Relaxed crystal structures

UNi4Pt (F-43m), relaxed in r2SCAN:
{"group": "F-43m", "cell": {"a": 6.814}, "sites": [["U", "4a", 0, 0, 0], ["Ni", "16e", 0.6246, 0.6246, 0.6246], ["Pt", "4c", 0.25, 0.25, 0.25]]}

NpNi4Pt (F-43m), relaxed in r2SCAN:
{"group": "F-43m", "cell": {"a": 6.881}, "sites": [["Np", "4a", 0, 0, 0], ["Ni", "16e", 0.624, 0.624, 0.624], ["Pt", "4c", 0.25, 0.25, 0.25]]}

Ni2PtGa (P4/mmm), relaxed in r2SCAN:
{"group": "P4/mmm", "cell": {"a": 3.662, "c": 3.727}, "sites": [["Ni", "2e", 0, 0.5, 0.5], ["Pt", "1a", 0, 0, 0], ["Ga", "1c", 0.5, 0.5, 0]]}

Ni12Pt3Al (P4/mmm), relaxed in r2SCAN:
{"group": "P4/mmm", "cell": {"a": 3.606, "c": 14.347}, "sites": [["Ni", "1a", 0, 0, 0], ["Ni", "1b", 0, 0, 0.5], ["Ni", "2g", 0, 0, 0.2547], ["Ni", "4i", 0, 0.5, 0.1272], ["Ni", "4i", 0, 0.5, 0.3804], ["Pt", "1c", 0.5, 0.5, 0], ["Pt", "2h", 0.5, 0.5, 0.2527], ["Al", "1d", 0.5, 0.5, 0.5]]}

LaNi4Pt (Cmmm), relaxed in r2SCAN:
{"group": "Cmmm", "cell": {"a": 4.904, "b": 9.097, "c": 4.004}, "sites": [["La", "2a", 0, 0, 0], ["Ni", "4f", 0.25, 0.25, 0.5], ["Ni", "4i", 0, 0.3163, 0], ["Pt", "2c", 0.5, 0, 0.5]]}

ZrNi4Pt (F-43m), relaxed in r2SCAN:
{"group": "F-43m", "cell": {"a": 6.733}, "sites": [["Zr", "4a", 0, 0, 0], ["Ni", "16e", 0.6239, 0.6239, 0.6239], ["Pt", "4c", 0.25, 0.25, 0.25]]}

MgNi4Pt (F-43m), relaxed in r2SCAN:
{"group": "F-43m", "cell": {"a": 6.66}, "sites": [["Mg", "4a", 0, 0, 0], ["Ni", "16e", 0.6242, 0.6242, 0.6242], ["Pt", "4c", 0.25, 0.25, 0.25]]}
